Relaxed structures: Im-3m Na(100) on I41/amd Zr9S2(001)

5 cells of Na(100) on 1 of Zr9S2(001), with [012] along [100]; the film is strained by +4.6% and +4.6% in the plane and −5.5% along its normal. The learned potential PET-MAD placed the film on the substrate, for up to three pairs of terminations. DFT then relaxed up to 6 Å on each side of the interface, with the rest of the substrate held and the rest of the film rigid, and the same atoms of each slab alone.

The strained slab of Im-3m Na(100) alone (30 Na atoms), relaxed in r2SCAN+rVV10:
30
Lattice="9.7849 0 0 0 9.7849 0 0 0 23.04" pbc="T T F"
Na 6.412 0.406 6.607
Na 0.509 2.351 6.597
Na 4.44 4.334 6.601
Na 8.362 6.308 6.608
Na 2.495 8.268 6.603
Na 3.463 1.406 8.577
Na 7.376 3.361 8.581
Na 1.506 5.315 8.567
Na 5.423 7.262 8.58
Na 9.342 9.226 8.598
Na 6.393 0.413 10.52
Na 0.529 2.382 10.523
Na 4.437 4.328 10.517
Na 8.355 6.283 10.521
Na 2.494 8.243 10.52
Na 3.467 1.394 12.502
Na 7.381 3.351 12.502
Na 1.51 5.308 12.502
Na 5.424 7.265 12.502
Na 9.338 9.222 12.502
Na 6.39 0.401 14.469
Na 0.519 2.357 14.469
Na 4.433 4.314 14.469
Na 8.347 6.271 14.469
Na 2.476 8.228 14.469
Na 3.455 1.383 16.443
Na 7.369 3.34 16.443
Na 1.498 5.297 16.443
Na 5.412 7.254 16.443
Na 9.326 9.211 16.443

The interface (30 Na, 12 S and 54 Zr atoms), relaxed in r2SCAN+rVV10:
96
Lattice="9.7849 0 0 0 9.7849 0 0 0 38.4" pbc="T T F"
Zr 9.776 3.088 6.815
Zr 9.779 6.695 6.816
Zr 7.304 1.749 7.649
Zr 2.473 1.757 7.649
Zr 2.469 8.022 7.643
Zr 0.001 -0.001 7.724
Zr 7.299 8.044 7.654
Zr 4.894 9.779 8.394
Zr 4.893 3.54 8.707
Zr 1.666 4.892 8.714
Zr 8.109 4.893 8.722
Zr 4.895 6.243 8.71
Zr 0 7.474 9.748
Zr 0.002 2.308 9.75
S 2.657 2.691 10.026
S 7.127 2.691 10.026
S 2.657 7.095 10.024
S 7.128 7.093 10.029
Zr 2.191 9.783 10.308
Zr 7.594 9.782 10.317
Zr 4.891 1.707 11.086
Zr 4.893 8.078 11.09
Zr 3.426 4.892 11.402
Zr 6.357 4.89 11.402
Zr 0 4.892 12.265
Zr 1.746 2.446 12.445
Zr 8.039 2.446 12.445
Zr 1.746 7.339 12.445
Zr 8.039 7.339 12.445
Zr 0 0 12.624
Zr 3.458 0 13.425
Zr 6.327 0 13.425
Zr 4.892 3.214 13.786
Zr 4.892 6.571 13.786
Zr 2.151 4.892 14.501
Zr 7.634 4.892 14.501
S 2.662 2.23 14.844
S 7.123 2.23 14.844
S 2.662 7.555 14.844
S 7.123 7.555 14.844
Zr 0 2.742 15.186
Zr 0 7.043 15.186
Zr 1.665 9.781 15.903
Zr 8.123 9.78 15.908
Zr 4.896 1.424 16.269
Zr 4.895 8.364 16.277
Zr 2.443 3.083 17.248
Zr 7.352 3.068 17.274
Zr 4.899 4.895 17.291
Zr 2.444 6.718 17.258
Zr 7.348 6.716 17.274
Zr 0.002 4.897 17.449
Zr 0.005 1.41 18.185
Zr 0.006 8.357 18.232
Zr 3.02 0.003 18.52
Zr 6.775 9.777 18.513
Zr 4.901 2.43 19.186
Zr 4.896 7.368 19.22
S 2.334 2.325 19.732
S 2.275 7.499 19.742
S 7.481 2.283 19.784
Zr 3.035 4.903 19.787
Zr 6.705 4.878 19.822
S 7.498 7.47 19.781
Zr 0.017 3.469 20.188
Zr 0.002 6.249 20.34
Na 8.441 9.689 21.413
Na 1.622 0.353 21.541
Na 5.169 0.273 21.937
Na 3.226 7.154 22.386
Na 4.374 3.825 22.615
Na 7.603 3.133 22.735
Na 6.765 6.607 22.709
Na 1.129 4.323 23.247
Na 0.147 7.693 23.993
Na 2.987 0.531 24.72
Na 9.544 1.31 24.924
Na 6.617 8.902 25.524
Na 5.264 2.984 25.843
Na 3.204 6.613 25.804
Na 8.598 4.938 25.866
Na 7.879 1.933 27.8
Na 2.008 3.89 27.8
Na 5.922 5.847 27.8
Na 0.051 7.804 27.8
Na 3.965 9.761 27.8
Na 1.018 0.94 29.767
Na 4.932 2.897 29.767
Na 8.846 4.854 29.767
Na 2.975 6.811 29.767
Na 6.889 8.767 29.767
Na 7.868 1.922 31.741
Na 1.997 3.879 31.741
Na 5.911 5.836 31.741
Na 0.04 7.793 31.741
Na 3.954 9.75 31.741

The slab of I41/amd Zr9S2(001) alone (12 S and 54 Zr atoms), relaxed in r2SCAN+rVV10:
66
Lattice="9.7849 0 0 0 9.7849 0 0 0 26.88" pbc="T T F"
Zr 9.776 3.088 6.823
Zr 9.779 6.695 6.824
Zr 0.001 -0.001 7.732
Zr 7.304 1.749 7.657
Zr 2.473 1.757 7.657
Zr 2.469 8.022 7.651
Zr 7.299 8.044 7.662
Zr 4.894 9.779 8.402
Zr 4.893 3.54 8.715
Zr 1.666 4.892 8.722
Zr 8.109 4.893 8.73
Zr 4.895 6.243 8.717
Zr 0.002 2.308 9.758
Zr 0 7.474 9.756
S 2.657 2.691 10.033
S 7.127 2.691 10.034
S 2.657 7.095 10.032
S 7.128 7.093 10.037
Zr 2.191 9.783 10.316
Zr 7.594 9.782 10.325
Zr 4.891 1.707 11.094
Zr 4.893 8.078 11.098
Zr 3.426 4.892 11.409
Zr 6.357 4.89 11.41
Zr 0 4.892 12.273
Zr 1.746 2.446 12.453
Zr 8.039 2.446 12.453
Zr 1.746 7.339 12.453
Zr 8.039 7.339 12.453
Zr 0 0 12.632
Zr 3.458 0 13.432
Zr 6.327 0 13.432
Zr 4.892 3.214 13.794
Zr 4.892 6.571 13.794
Zr 2.151 4.892 14.509
Zr 7.634 4.892 14.509
S 2.662 2.23 14.851
S 7.123 2.23 14.851
S 2.662 7.555 14.851
S 7.123 7.555 14.851
Zr 0 2.742 15.194
Zr 0 7.043 15.194
Zr 1.672 0 15.932
Zr 8.113 0 15.932
Zr 4.893 1.411 16.291
Zr 4.893 8.374 16.291
Zr 2.435 3.055 17.277
Zr 7.35 3.055 17.276
Zr 4.893 4.893 17.304
Zr 2.435 6.73 17.277
Zr 7.35 6.73 17.276
Zr 0 4.892 17.418
Zr 0 1.435 18.189
Zr 0 8.349 18.189
Zr 3.011 0 18.572
Zr 6.774 0 18.572
Zr 4.892 2.437 19.217
Zr 4.893 7.348 19.216
S 2.326 2.303 19.827
S 7.459 2.303 19.827
Zr 2.984 4.892 19.783
Zr 6.802 4.892 19.784
S 2.326 7.482 19.827
S 7.459 7.482 19.827
Zr 0 3.509 20.155
Zr 0 6.276 20.155
